Relaxed structures from a DFT study of these cases:
- the reaction O-H* + Ru(tmm)(CO)3 → O-Ru(CO)3(tmm·H)* (Ru(tmm)(CO)3 = tricarbonyl(trimethylenemethane)ruthenium) at a full inhibitor layer of (dimethylamino)trimethylsilane (bound by SiMe3(NMe2) + H* → SiC3H9* + C2H7N; 3.4 per nm²), less one molecule per cell, on amorphous TiO2 with 4.1 OH per nm²
- tricarbonyl(trimethylenemethane)ruthenium adsorbed on a full inhibitor layer of (dimethylamino)trimethylsilane (bound by SiMe3(NMe2) + H* → SiC3H9* + C2H7N; 3.4 per nm²), less one molecule per cell, on amorphous TiO2 with 4.1 OH per nm²
- the reaction Ru(tmm)(CO)3 → Ru(tmm)(CO)2* + CO (Ru(tmm)(CO)3 = tricarbonyl(trimethylenemethane)ruthenium) at a full inhibitor layer of (dimethylamino)trimethylsilane (bound by SiMe3(NMe2) + H* → SiC3H9* + C2H7N; 3.4 per nm²), less one molecule per cell, on amorphous TiO2 with 4.1 OH per nm²
- the reaction Ru(tmm)(CO)3 → Ru(tmm)(CO)2* + CO (Ru(tmm)(CO)3 = tricarbonyl(trimethylenemethane)ruthenium) at a full inhibitor layer of (dimethylamino)trimethylsilane (bound by SiMe3(NMe2) + H* → SiC3H9* + C2H7N; 3.4 per nm²) on amorphous TiO2 with 4.1 OH per nm²
- tricarbonyl(trimethylenemethane)ruthenium adsorbed on a full inhibitor layer of (dimethylamino)trimethylsilane (bound by SiMe3(NMe2) + H* → SiC3H9* + C2H7N; 3.4 per nm²) on amorphous TiO2 with 4.1 OH per nm²

They can include metastable forms and reference structures, such as a clean host or a free molecule. Learned potentials proposed many of the starting structures, and made any amorphous part.

A slab (C22H52O78RuSi5Ti36), relaxed in r2SCAN+rVV10 with the first 47 atoms held:
194
Lattice="13 0 0 -6.5 11.2583 0 0 0 32.5" pbc="T T F"
O 7.145 3.862 6
O -3.152 5.491 6.403
O 4.19 3.112 6.476
O 3.922 0.177 6.751
Ti 8.773 4.061 6.781
O -2.293 8.465 6.923
O 9.6 2.466 7.042
Ti 5.65 3.967 7.07
Ti -2.344 6.75 7.476
Ti 3.905 1.723 7.724
O 5.365 5.664 7.66
Ti -2.189 10.043 7.885
O -0.652 6.258 7.987
Ti 9.406 1.253 8.396
O 8.118 4.448 8.43
O 4.618 8.38 8.356
O 4.009 11.092 8.418
O 5.609 2.754 8.466
O 7.615 0.843 8.588
O 2.293 1.978 8.579
O -0.467 9.516 8.633
O -3.709 9.711 8.83
Ti 5.281 6.845 9.042
O 4.681 0.531 9.054
O -3.212 6.684 9.059
O 7.301 7.459 9.077
O 1.489 4.777 9.332
O 6.505 10.214 9.358
Ti 4.756 9.804 9.48
Ti 6.247 1.338 9.596
Ti 8.244 5.801 9.605
Ti 0.101 5.889 9.558
Ti -5.105 9.102 9.731
O 9.809 2.031 9.945
O 3.756 6.204 9.909
Ti 1.299 1.832 10.098
Ti 0.307 9.35 10.187
O 2.165 9.78 10.227
O -0.526 1.768 10.281
O 6.402 5.481 10.282
O 0.693 7.411 10.531
Ti 2.87 4.807 10.566
O -1.097 5.112 10.661
O 4.293 3.589 10.766
O 5.373 8.192 10.752
O -0.17 11.157 10.923
O 1.778 0.325 10.963
O 6.775 2.584 11.079
Ti 10.979 1.404 11.199
O 8.9 5.04 11.151
O -1.381 8.969 11.249
O 1.815 3.073 11.341
O 4.435 10.676 11.287
O -4.344 8.808 11.426
Ti 5.801 4.256 11.454
Ti -2.457 4.944 11.835
Ti 2.684 10.113 11.955
O 8.867 0.711 12.064
O 10.745 3.061 12.1
O 1.929 5.513 12.086
Ti 1.487 7.283 12.304
Ti 5.071 7.488 12.34
Ti -2.776 8.586 12.336
O 4.635 5.589 12.444
O 3.115 8.077 12.368
O 0.933 9.358 12.434
O -2.445 6.756 12.545
Ti 7.562 1.819 12.635
Ti -0.703 10.48 12.649
Ti 2.126 0.007 12.704
O -2.67 10.664 12.725
O 6.804 6.959 12.952
O 11.845 1.167 13.103
Ti 1.795 3.314 13.196
O 6.245 3.912 13.351
O 6.408 0.7 13.506
O -5.67 10.252 13.518
O 2.037 1.565 13.59
O 5.379 8.846 13.58
O 8.498 2.789 13.825
O -2.274 4.721 13.793
Ti -1.535 2.972 13.888
O 0.187 3.641 13.918
O 0.495 6.906 13.896
O -1.252 9.109 13.893
O 3.448 10.44 13.926
Ti 5.379 10.754 13.887
H 0.216 5.981 13.999
Ti 7.284 8.299 14.025
O -3.824 8.142 14.069
O 3.205 3.936 14.178
Ti 4.725 4.851 14.214
Ti -2.988 6.41 14.425
Ti 7.597 3.974 14.945
O 8.466 5.535 15.002
O 4.42 6.427 15.05
Ti -0.481 8.295 15.276
O 1.28 8.953 15.374
O 10.853 2.417 15.479
O -1.673 6.812 15.53
H 4.416 1.479 15.565
Ti 2.727 9.952 15.562
O 5.766 11.088 15.58
O 6.766 7.984 15.744
H -3.971 11.004 15.663
O 5.797 4.176 15.784
H 0.978 2.406 16.025
H 5.973 1.096 16.311
Ti 5.094 7.557 16.322
O 8.17 3.104 16.441
O 3.978 8.962 16.421
O 8.93 0.245 16.456
C 4.992 1.544 16.493
H -4.531 9.541 16.497
C -4.496 10.629 16.543
H 2.742 3.904 16.622
Ti 9.531 1.947 16.651
Si 0.343 0.162 16.825
O -1.023 9.146 16.774
C 0.579 1.997 16.954
Si 5.124 3.302 17.078
H 4.485 0.922 17.235
H -0.343 2.525 17.194
C 3.455 4.047 17.432
H -3.874 10.893 17.404
H 3.544 5.114 17.636
H 1.309 2.206 17.739
O 5.122 6.912 18.009
H -0.201 6.464 18.052
H 1.237 7.496 18.142
O 10.18 2.154 18.311
H 3.047 3.578 18.332
H -2.516 5.235 18.28
H 5.957 9.668 18.316
Si -0.843 8.843 18.387
C 6.098 10.747 18.386
H -3.051 7.773 18.49
H 7.065 2.823 18.555
C 6.164 3.431 18.616
C 0.242 7.324 18.564
H 5.132 11.203 18.611
H 8.813 4.893 18.725
H 0.981 10.479 18.739
H 6.455 4.465 18.814
H 3.582 9.231 18.887
H -0.581 11.231 19.036
C 9.842 4.876 19.091
C -2.532 8.514 19.103
H -3.155 9.411 19.127
C -0.006 10.312 19.18
H -6.232 10.933 19.232
H -0.231 3.689 19.4
H 5.57 3.079 19.465
H 2.156 1.266 19.575
Si 10.351 3.163 19.615
H 0.375 7.047 19.614
Si 4.887 7.237 19.627
H 3.713 0.295 19.733
C 3.76 8.721 19.835
H -3.079 5.589 19.915
H 7.111 8.331 19.908
H 3.07 5.594 20.033
C -0.852 3.155 20.122
H -2.469 8.124 20.121
C 3.027 1.011 20.167
H -0.48 2.131 20.202
H 2.791 8.409 20.231
H 7.19 6.611 20.288
H 0.131 10.157 20.254
H 4.637 4.869 20.415
C 6.572 7.508 20.384
C 4.056 5.79 20.461
H 4.185 9.454 20.525
H 8.236 2.471 20.7
C 9.289 2.496 20.991
C 3.542 1.984 21.082
H -0.729 3.635 21.097
H 1.673 3.081 21.162
H 9.592 1.479 21.251
H 6.482 7.739 21.449
H 5.311 0.811 21.527
H 3.91 6.042 21.516
C 2.553 2.793 21.722
C 4.596 1.519 21.927
H 9.374 3.112 21.891
O 12.579 0.056 22.055
C 0.7 0.268 22.162
Ru 2.569 0.631 22.33
C -3.382 10.06 22.442
H 2.865 3.47 22.507
O -3.028 8.975 22.528
H 4.953 2.166 22.719
C 2.549 0.946 24.215
O 2.558 1.18 25.334

A slab (C22H52O78RuSi5Ti36), relaxed in r2SCAN+rVV10 with the first 47 atoms held:
194
Lattice="13 0 0 -6.5 11.2583 0 0 0 32.5" pbc="T T F"
O 7.145 3.862 6
O -3.152 5.491 6.403
O 4.19 3.112 6.476
O 3.922 0.177 6.751
Ti 8.773 4.061 6.781
O -2.293 8.465 6.923
O 9.6 2.466 7.042
Ti 5.65 3.967 7.07
Ti -2.344 6.75 7.476
Ti 3.905 1.723 7.724
O 5.365 5.664 7.66
Ti -2.189 10.043 7.885
O -0.652 6.258 7.987
Ti 9.406 1.253 8.396
O 8.118 4.448 8.43
O 4.618 8.38 8.356
O 4.009 11.092 8.418
O 5.609 2.754 8.466
O 7.615 0.843 8.588
O 2.293 1.978 8.579
O -0.467 9.516 8.633
O -3.709 9.711 8.83
Ti 5.281 6.845 9.042
O 4.681 0.531 9.054
O -3.212 6.684 9.059
O 7.301 7.459 9.077
O 1.489 4.777 9.332
O 6.505 10.214 9.358
Ti 4.756 9.804 9.48
Ti 6.247 1.338 9.596
Ti 8.244 5.801 9.605
Ti 0.101 5.889 9.558
Ti -5.105 9.102 9.731
O 9.809 2.031 9.945
O 3.756 6.204 9.909
Ti 1.299 1.832 10.098
Ti 0.307 9.35 10.187
O 2.165 9.78 10.227
O -0.526 1.768 10.281
O 6.402 5.481 10.282
O 0.693 7.411 10.531
Ti 2.87 4.807 10.566
O -1.097 5.112 10.661
O 4.293 3.589 10.766
O 5.373 8.192 10.752
O -0.17 11.157 10.923
O 1.778 0.325 10.963
O 6.78 2.584 11.076
Ti 10.977 1.406 11.2
O 8.901 5.04 11.152
O 1.815 3.073 11.343
O -1.38 8.969 11.252
O 4.435 10.677 11.29
O -4.341 8.809 11.425
Ti 5.805 4.252 11.45
Ti -2.456 4.943 11.835
Ti 2.682 10.119 11.955
O 8.868 0.717 12.064
O 10.745 3.062 12.103
O 1.927 5.515 12.087
Ti 1.486 7.284 12.305
Ti 5.066 7.487 12.338
Ti -2.775 8.586 12.337
O 4.639 5.587 12.439
O 3.112 8.077 12.365
O 0.932 9.361 12.437
O -2.442 6.757 12.545
Ti 7.566 1.828 12.64
Ti -0.702 10.482 12.647
Ti 2.123 0.001 12.701
O -2.671 10.667 12.721
O 6.8 6.958 12.953
O 11.84 1.169 13.108
Ti 1.796 3.306 13.196
O 6.26 3.909 13.344
O 6.409 0.705 13.499
O -5.681 10.245 13.505
O 2.028 1.558 13.592
O 5.371 8.839 13.587
O -2.275 4.721 13.794
O 8.504 2.775 13.851
Ti -1.531 2.973 13.893
O 0.19 3.638 13.926
O 0.501 6.923 13.909
O -1.259 9.115 13.9
O 3.442 10.435 13.923
Ti 5.376 10.749 13.881
H 0.222 6 14.017
Ti 7.276 8.295 14.03
O -3.831 8.139 14.069
O 3.224 3.924 14.155
Ti 4.736 4.849 14.204
Ti -2.987 6.411 14.422
Ti 7.607 3.974 14.957
O 8.464 5.539 14.996
O 4.412 6.425 15.04
Ti -0.495 8.307 15.289
H 4.509 1.467 15.441
O 1.258 8.982 15.394
O 10.872 2.427 15.495
O -1.673 6.815 15.527
Ti 2.721 9.962 15.562
H -3.965 11.135 15.596
O 5.76 11.069 15.577
O 6.752 7.977 15.749
O 5.804 4.177 15.779
H 0.816 2.447 16.136
H 6.071 1.132 16.194
Ti 5.075 7.552 16.318
H -4.466 9.578 16.291
O 8.931 0.266 16.441
C 5.064 1.515 16.383
O 3.954 8.955 16.429
C -4.464 10.657 16.44
O 8.192 3.132 16.467
H 2.724 3.759 16.533
Ti 9.545 1.961 16.659
Si 0.359 0.112 16.813
O -1.054 9.143 16.795
Si 5.113 3.254 17.03
H 4.583 0.831 17.082
C 0.509 1.945 17.055
C 3.424 3.974 17.338
H -3.838 10.852 17.315
H -0.422 2.396 17.395
H 3.485 5.056 17.463
H 1.28 2.13 17.806
O 5.086 6.875 17.994
H 1.308 7.617 18.11
H -0.109 6.557 18.189
O 10.186 2.112 18.329
H 3.013 3.562 18.261
H 6.169 9.496 18.285
Si -0.78 8.939 18.409
C 6.179 10.585 18.355
H 7.027 2.79 18.541
H 0.913 10.748 18.48
C 6.114 3.38 18.597
C 0.348 7.457 18.613
H 5.162 10.927 18.556
H 6.386 4.416 18.81
H -2.937 7.791 18.776
H -2.392 5.118 18.988
H 3.385 9.057 18.967
H 5.862 0.069 19.087
H 8.891 4.752 19.144
C 0.045 10.473 19.087
O 3.188 1.112 19.201
H -3.067 9.499 19.198
H -6.195 10.853 19.212
C -2.415 8.623 19.254
H 5.512 3.008 19.432
C 9.866 4.626 19.622
Si 4.8 7.109 19.616
H 0.561 7.254 19.667
Si 10.272 2.818 19.821
H -0.261 3.116 19.864
H 2.821 5.625 19.853
C 3.807 8.675 19.899
H 7.084 7.988 20.029
H 0.396 10.314 20.112
H 4.301 4.722 20.201
C 3.049 1.139 20.339
C 3.809 5.688 20.314
H -2.28 8.37 20.309
H 4.42 9.468 20.331
H 7.008 6.26 20.379
H -0.728 1.531 20.492
C -0.997 2.59 20.478
C 6.46 7.203 20.463
H 8.032 2.054 20.551
H 9.844 5.152 20.58
H 2.98 8.476 20.585
C 9.05 1.946 20.931
H 9.276 0.878 20.981
H 3.659 5.867 21.383
H -0.918 2.972 21.499
H 6.338 7.427 21.526
H -1.507 10.515 21.744
H 5.711 1.602 21.774
H 9.075 2.344 21.949
Ru 2.924 1.154 22.234
C 1.308 0.134 22.347
C 2.118 2.883 22.414
O -6.138 10.753 22.418
C 5.048 1.771 22.615
O 1.667 3.924 22.555
C -2.148 10.722 22.591
H 5.142 2.728 23.112
H -2.602 9.864 23.07
C 4.593 0.642 23.366
C 3.606 0.928 24.36
H 3.14 0.103 24.884
H 3.667 1.864 24.902

A slab (C22H52O78RuSi5Ti36), relaxed in r2SCAN+rVV10 with the first 47 atoms held:
194
Lattice="13 0 0 -6.5 11.2583 0 0 0 32.5" pbc="T T F"
O 7.145 3.862 6
O -3.152 5.491 6.403
O 4.19 3.112 6.476
O 3.922 0.177 6.751
Ti 8.773 4.061 6.781
O -2.293 8.465 6.923
O 9.6 2.466 7.042
Ti 5.65 3.967 7.07
Ti -2.344 6.75 7.476
Ti 3.905 1.723 7.724
O 5.365 5.664 7.66
Ti -2.189 10.043 7.885
O -0.652 6.258 7.987
Ti 9.406 1.253 8.396
O 8.118 4.448 8.43
O 4.618 8.38 8.356
O 4.009 11.092 8.418
O 5.609 2.754 8.466
O 7.615 0.843 8.588
O 2.293 1.978 8.579
O -0.467 9.516 8.633
O -3.709 9.711 8.83
Ti 5.281 6.845 9.042
O 4.681 0.531 9.054
O -3.212 6.684 9.059
O 7.301 7.459 9.077
O 1.489 4.777 9.332
O 6.505 10.214 9.358
Ti 4.756 9.804 9.48
Ti 6.247 1.338 9.596
Ti 8.244 5.801 9.605
Ti 0.101 5.889 9.558
Ti -5.105 9.102 9.731
O 9.809 2.031 9.945
O 3.756 6.204 9.909
Ti 1.299 1.832 10.098
Ti 0.307 9.35 10.187
O 2.165 9.78 10.227
O -0.526 1.768 10.281
O 6.402 5.481 10.282
O 0.693 7.411 10.531
Ti 2.87 4.807 10.566
O -1.097 5.112 10.661
O 4.293 3.589 10.766
O 5.373 8.192 10.752
O -0.17 11.157 10.923
O 1.778 0.325 10.963
O 6.778 2.585 11.074
Ti 10.978 1.403 11.198
O 8.896 5.038 11.151
O 1.813 3.076 11.339
O -1.377 8.972 11.258
O 4.435 10.674 11.289
O -4.342 8.807 11.425
Ti 5.803 4.254 11.451
Ti -2.459 4.941 11.83
Ti 2.685 10.114 11.955
O 8.868 0.71 12.062
O 10.748 3.06 12.094
O 1.928 5.514 12.088
Ti 1.491 7.288 12.304
Ti 5.077 7.488 12.343
Ti -2.78 8.59 12.338
O 4.643 5.588 12.445
O 3.117 8.078 12.366
O 0.935 9.356 12.436
O -2.445 6.759 12.537
Ti 7.564 1.821 12.631
Ti 2.125 0.012 12.704
Ti -0.702 10.479 12.653
O -2.672 10.665 12.726
O 6.81 6.968 12.954
O 11.839 1.168 13.105
Ti 1.791 3.324 13.193
O 6.254 3.907 13.343
O 6.406 0.705 13.502
O -5.673 10.256 13.514
O 2.03 1.575 13.582
O 5.377 8.847 13.588
O 8.508 2.786 13.82
O -2.287 4.717 13.783
Ti -1.539 2.974 13.888
O 0.182 3.646 13.92
O 0.514 6.916 13.913
O -1.249 9.123 13.914
O 3.446 10.446 13.936
Ti 5.375 10.757 13.89
H 0.226 5.994 14.013
Ti 7.285 8.307 14.032
O -3.822 8.15 14.069
O 3.207 3.94 14.171
Ti 4.734 4.842 14.214
Ti -2.99 6.41 14.41
Ti 7.608 3.973 14.935
O 8.459 5.542 14.991
O 4.438 6.426 15.04
Ti -0.469 8.287 15.28
O 1.269 8.996 15.388
O 10.862 2.433 15.489
O -1.666 6.793 15.5
H 2.527 0.096 15.57
Ti 2.729 9.976 15.58
O 5.771 11.102 15.581
H 4.687 1.317 15.664
O 5.808 4.153 15.774
O 6.775 8.001 15.756
H 0.715 2.549 16.151
H -4.365 9.748 16.227
Ti 5.094 7.56 16.314
O 8.184 3.119 16.439
O 3.978 8.964 16.415
C -4.427 10.821 16.407
O 8.963 0.274 16.479
H 6.25 1.097 16.456
C 5.235 1.477 16.597
H 2.796 3.548 16.58
Ti 9.551 1.979 16.678
Si 0.366 0.185 16.806
O -1.038 9.029 16.827
C 0.448 2.021 17.067
Si 5.209 3.267 17.095
H -3.8 11.033 17.279
H 4.759 0.856 17.361
H -0.492 2.43 17.433
C 3.469 3.862 17.376
H 3.43 4.95 17.453
H 1.222 2.238 17.806
H -0.767 6.103 17.982
O 5.075 6.871 17.985
H -3.505 7.703 17.959
H 6.168 9.538 18.225
O 10.176 2.213 18.343
H 3.1 3.452 18.32
H 0.74 6.977 18.277
C 6.237 10.62 18.348
Si -1.214 8.516 18.386
H 7.168 3.049 18.601
C 6.21 3.563 18.636
C -0.306 6.889 18.587
H 5.251 11.003 18.62
H 6.392 4.629 18.784
C -3.028 8.283 18.756
H -3.562 9.234 18.835
H 2.554 8.363 19.059
H -2.766 5.163 19.206
H 3.858 9.532 19.243
H -6.082 10.809 19.183
H 0.654 9.856 19.295
H -0.823 10.804 19.252
H 5.649 3.188 19.497
C -0.423 9.811 19.475
H 3.635 0.272 19.57
H 2.063 1.229 19.594
H -0.311 6.562 19.631
Si 4.644 7.17 19.567
C 3.451 8.602 19.637
H 8.628 4.614 19.685
H -3.171 7.742 19.694
H -0.319 3.493 19.792
H 2.8 5.516 19.797
Si 10.306 2.794 19.887
C 9.689 4.551 19.929
C 2.975 0.943 20.104
H 6.772 8.334 20.135
H -0.457 1.773 20.189
H 4.334 4.788 20.282
C 3.749 5.707 20.302
C -0.891 2.759 20.366
H 6.865 6.612 20.504
C 6.209 7.487 20.531
H -0.579 9.603 20.536
H 8.253 1.67 20.685
H 3.139 8.775 20.671
H 9.672 0.647 20.937
H 9.836 4.996 20.917
C 9.303 1.675 20.989
C 3.531 1.851 21.06
H 5.347 0.688 21.315
H 1.651 2.895 21.338
H 3.523 5.934 21.348
H -0.776 2.992 21.428
H 5.978 7.699 21.579
C 4.642 1.347 21.805
C 2.569 2.584 21.821
H 9.349 1.994 22.033
O 6.178 10.988 22.1
Ru 2.664 0.379 22.25
O -2.842 8.748 22.15
C -3.232 9.824 22.179
C -5.706 11.233 22.163
H 5.03 1.942 22.623
H 2.917 3.204 22.638
C 2.754 0.542 24.152
O 2.823 0.677 25.285

A slab (C15H46O75Si5Ti36), relaxed in r2SCAN+rVV10 with the first 47 atoms held:
177
Lattice="13 0 0 -6.5 11.2583 0 0 0 30" pbc="T T F"
O 7.145 3.862 6
O -3.152 5.491 6.403
O 4.19 3.112 6.476
O 3.922 0.177 6.751
Ti 8.773 4.061 6.781
O -2.293 8.465 6.923
O 9.6 2.466 7.042
Ti 5.65 3.967 7.07
Ti -2.344 6.75 7.475
Ti 3.905 1.723 7.724
O 5.365 5.664 7.66
Ti -2.189 10.043 7.885
O -0.652 6.258 7.987
Ti 9.406 1.253 8.396
O 8.118 4.448 8.43
O 4.618 8.38 8.356
O 4.009 11.092 8.418
O 5.609 2.754 8.466
O 7.615 0.843 8.588
O 2.293 1.978 8.579
O -0.467 9.516 8.633
O -3.709 9.711 8.83
Ti 5.281 6.845 9.042
O 4.681 0.531 9.054
O -3.212 6.684 9.059
O 7.301 7.459 9.077
O 1.489 4.777 9.332
O 6.505 10.214 9.357
Ti 4.756 9.804 9.48
Ti 6.247 1.338 9.596
Ti 8.244 5.801 9.605
Ti 0.101 5.889 9.558
Ti -5.105 9.102 9.731
O 9.809 2.031 9.945
O 3.756 6.204 9.909
Ti 1.299 1.832 10.098
Ti 0.307 9.35 10.187
O 2.165 9.78 10.227
O -0.526 1.768 10.281
O 6.402 5.481 10.282
O 0.693 7.411 10.531
Ti 2.87 4.807 10.566
O -1.097 5.112 10.661
O 4.293 3.589 10.766
O 5.373 8.192 10.752
O -0.17 11.157 10.923
O 1.778 0.325 10.963
O 6.779 2.584 11.073
Ti 10.977 1.404 11.2
O 8.901 5.042 11.152
O -1.381 8.969 11.25
O 1.815 3.071 11.345
O 4.438 10.674 11.291
Ti 5.802 4.254 11.449
O -4.34 8.815 11.428
Ti -2.455 4.944 11.835
Ti 2.685 10.112 11.954
O 8.875 0.713 12.06
O 10.751 3.062 12.099
O 1.926 5.517 12.084
Ti 1.486 7.284 12.306
Ti 5.068 7.484 12.337
Ti -2.771 8.586 12.338
O 4.634 5.584 12.438
O 3.113 8.077 12.364
O 0.933 9.362 12.437
O -2.442 6.758 12.546
Ti 7.569 1.821 12.627
Ti -0.699 10.483 12.651
O -2.667 10.668 12.722
Ti -4.376 11.252 12.699
O 6.801 6.954 12.95
O 11.838 1.166 13.11
Ti 1.792 3.293 13.198
O 6.249 3.91 13.344
O 6.415 0.704 13.504
O -5.678 10.241 13.511
O 2.026 1.548 13.597
O 5.372 8.837 13.585
O 8.507 2.796 13.811
O -2.271 4.723 13.793
Ti -1.534 2.972 13.891
O 0.188 3.631 13.928
O 0.51 6.928 13.915
O -1.258 9.114 13.898
O 3.441 10.439 13.93
Ti 5.376 10.746 13.883
H 0.231 6.004 14.025
Ti 7.278 8.291 14.029
O -3.83 8.137 14.072
O 3.212 3.917 14.164
Ti 4.724 4.843 14.203
Ti -2.985 6.411 14.425
Ti 7.599 3.972 14.933
O 8.471 5.53 15.002
O 4.4 6.419 15.034
Ti -0.494 8.314 15.294
O 1.256 8.999 15.407
H 4.427 1.459 15.526
O 10.859 2.433 15.492
O -1.671 6.817 15.53
Ti 2.73 9.966 15.574
O 5.76 11.066 15.579
O 6.754 7.962 15.745
H -3.989 10.965 15.662
O 5.795 4.174 15.774
H 1.015 2.359 16.092
H 5.993 1.088 16.259
Ti 5.075 7.539 16.31
O 8.16 3.092 16.426
O 3.962 8.944 16.421
O 8.988 0.254 16.496
C 5.007 1.522 16.452
H -4.53 9.495 16.497
C -4.505 10.583 16.545
H 2.736 3.826 16.569
Ti 9.547 1.972 16.673
Si 0.333 0.11 16.835
O -1.06 9.159 16.789
C 0.577 1.94 16.999
Si 5.12 3.277 17.05
H 4.513 0.884 17.189
H -0.348 2.472 17.211
C 3.436 3.996 17.385
H -3.879 10.85 17.402
H 3.501 5.068 17.571
H 1.275 2.122 17.819
H -2.556 5.352 17.936
O 5.081 6.864 17.986
H 1.181 7.478 18.131
H -0.322 6.544 18.215
O 10.177 2.262 18.331
H 3.023 3.534 18.286
H 5.982 9.597 18.34
Si -0.782 8.979 18.407
C 6.073 10.683 18.385
H 7.058 2.815 18.535
H 8.79 5.042 18.461
H 1.106 10.59 18.477
C 6.145 3.404 18.599
C 0.21 7.404 18.631
H 5.08 11.101 18.566
H 6.416 4.44 18.812
C 9.829 5.068 18.796
H -3.08 8.139 18.763
H 3.481 9.121 18.888
H 6.099 0.106 18.958
C 0.182 10.444 19.041
H -0.212 3.876 19.194
H -6.295 10.927 19.244
C -2.429 8.851 19.276
H -2.94 9.817 19.294
H 5.556 3.03 19.442
Si 10.362 3.426 19.5
H -3.076 5.859 19.545
Si 4.803 7.133 19.606
H 0.402 7.194 19.687
C 3.749 8.666 19.844
H 2.873 5.605 19.916
C -0.841 3.489 19.998
H 7.064 8.096 19.962
H 0.448 10.308 20.093
H -0.47 2.496 20.264
H 4.383 4.75 20.258
H 7.05 6.369 20.317
H -2.31 8.52 20.311
C 3.868 5.704 20.356
C 6.477 7.295 20.415
H 2.822 8.41 20.362
H 4.264 9.428 20.432
H 8.252 2.91 20.69
H -0.709 4.14 20.866
C 9.31 2.935 20.957
H 9.588 1.941 21.315
H 3.735 5.907 21.423
H 6.377 7.514 21.481
H 9.431 3.636 21.786

A slab (C15H46O75Si5Ti36), relaxed in r2SCAN+rVV10 with the first 47 atoms held:
177
Lattice="13 0 0 -6.5 11.2583 0 0 0 30" pbc="T T F"
O 7.145 3.862 6
O -3.152 5.491 6.403
O 4.19 3.112 6.476
O 3.922 0.177 6.751
Ti 8.773 4.061 6.781
O -2.293 8.465 6.923
O 9.6 2.466 7.042
Ti 5.65 3.967 7.07
Ti -2.344 6.75 7.475
Ti 3.905 1.723 7.724
O 5.365 5.664 7.66
Ti -2.189 10.043 7.885
O -0.652 6.258 7.987
Ti 9.406 1.253 8.396
O 8.118 4.448 8.43
O 4.618 8.38 8.356
O 4.009 11.092 8.418
O 5.609 2.754 8.466
O 7.615 0.843 8.588
O 2.293 1.978 8.579
O -0.467 9.516 8.633
O -3.709 9.711 8.83
Ti 5.281 6.845 9.042
O 4.681 0.531 9.054
O -3.212 6.684 9.059
O 7.301 7.459 9.077
O 1.489 4.777 9.332
O 6.505 10.214 9.357
Ti 4.756 9.804 9.48
Ti 6.247 1.338 9.596
Ti 8.244 5.801 9.605
Ti 0.101 5.889 9.558
Ti -5.105 9.102 9.731
O 9.809 2.031 9.945
O 3.756 6.204 9.909
Ti 1.299 1.832 10.098
Ti 0.307 9.35 10.187
O 2.165 9.78 10.227
O -0.526 1.768 10.281
O 6.402 5.481 10.282
O 0.693 7.411 10.531
Ti 2.87 4.807 10.566
O -1.097 5.112 10.661
O 4.293 3.589 10.766
O 5.373 8.192 10.752
O -0.17 11.157 10.923
O 1.778 0.325 10.963
O 6.78 2.583 11.075
Ti 10.977 1.405 11.201
O 8.902 5.039 11.151
O -1.382 8.967 11.245
O 1.814 3.072 11.345
O 4.434 10.675 11.293
Ti 5.805 4.252 11.45
O -4.34 8.811 11.425
Ti -2.455 4.941 11.835
Ti 2.68 10.117 11.956
O 8.868 0.715 12.064
O 10.75 3.06 12.102
O 1.925 5.518 12.085
Ti 1.485 7.284 12.307
Ti 5.063 7.486 12.336
Ti -2.771 8.584 12.335
O 4.635 5.586 12.437
O 3.112 8.08 12.364
O 0.93 9.362 12.435
O -2.438 6.755 12.544
Ti 7.566 1.828 12.638
Ti -0.703 10.486 12.644
O -2.67 10.667 12.722
Ti -4.379 11.251 12.699
O 6.797 6.955 12.951
O 11.838 1.164 13.111
Ti 1.795 3.294 13.198
O 6.258 3.911 13.343
O 6.409 0.705 13.5
O -5.68 10.236 13.504
O 2.026 1.548 13.597
O 5.365 8.837 13.584
O 8.504 2.783 13.841
O -2.272 4.719 13.793
Ti -1.529 2.97 13.894
O 0.192 3.631 13.932
O 0.519 6.937 13.923
O -1.266 9.105 13.88
O 3.435 10.443 13.942
Ti 5.369 10.741 13.882
H 0.242 6.014 14.04
Ti 7.275 8.29 14.029
O -3.832 8.132 14.069
O 3.223 3.915 14.152
Ti 4.732 4.846 14.201
Ti -2.982 6.409 14.423
Ti 7.607 3.973 14.957
O 8.471 5.536 15.002
O 4.404 6.416 15.043
Ti -0.506 8.325 15.288
H 4.425 1.496 15.427
O 1.227 9.035 15.418
O 10.872 2.43 15.498
O -1.662 6.809 15.526
Ti 2.715 9.982 15.589
H -3.913 10.999 15.634
O 5.781 11.043 15.575
O 6.742 7.968 15.745
O 5.8 4.173 15.775
H 1.075 2.311 16.115
H 5.968 1.098 16.192
Ti 5.067 7.545 16.32
C 4.977 1.527 16.371
O 3.941 8.945 16.425
H -4.451 9.47 16.357
O 8.988 0.273 16.512
O 8.192 3.125 16.46
H 2.714 3.86 16.521
C -4.442 10.553 16.477
Ti 9.567 1.985 16.692
Si 0.39 0.051 16.806
O -1.144 9.159 16.76
C 0.617 1.877 17.005
Si 5.088 3.261 17.021
H 4.466 0.868 17.074
H -0.32 2.397 17.191
C 3.411 4.005 17.344
H -3.834 10.766 17.363
H 3.495 5.073 17.544
H 1.29 2.062 17.847
H -1.375 4.936 17.948
O 5.089 6.881 18
H 2.981 3.542 18.235
H -2.768 6.988 18.197
H 0.429 6.957 18.204
O 10.244 2.251 18.334
H 6.119 9.488 18.297
Si -1.167 8.862 18.383
C 6.176 10.577 18.355
H 6.993 2.759 18.538
H 1.267 8.478 18.539
C 6.082 3.351 18.59
H -3.606 8.49 18.579
H 5.174 10.96 18.555
H -0.052 4.084 18.745
H 6.359 4.381 18.821
C -2.712 7.9 18.795
C 0.38 7.887 18.78
C -1.045 4.509 18.9
H 3.519 9.14 19.016
H -0.31 11.113 18.961
H -6.189 10.825 19.211
H -2.062 11.044 19.176
C -1.133 10.484 19.307
H 5.474 2.97 19.416
H 8.789 4.769 19.392
Si 10.729 3.264 19.554
H -0.947 5.336 19.609
Si 4.809 7.098 19.627
H 2.75 5.728 19.828
H 0.439 7.617 19.838
H -2.745 7.614 19.85
C 3.902 8.707 19.942
H 4.177 4.73 20.142
H 7.127 7.858 20.061
C 9.235 4.175 20.194
C 3.741 5.718 20.288
H 6.974 6.131 20.381
H 4.55 9.453 20.405
H -1.001 10.313 20.378
H -0.62 1.681 20.483
C 6.468 7.094 20.479
H 8.468 3.497 20.573
H 3.054 8.536 20.608
C 11.504 2.203 20.874
H 9.514 4.86 20.998
H 10.801 1.45 21.238
H 3.608 5.873 21.363
H 6.351 7.301 21.546
H -1.174 2.804 21.728
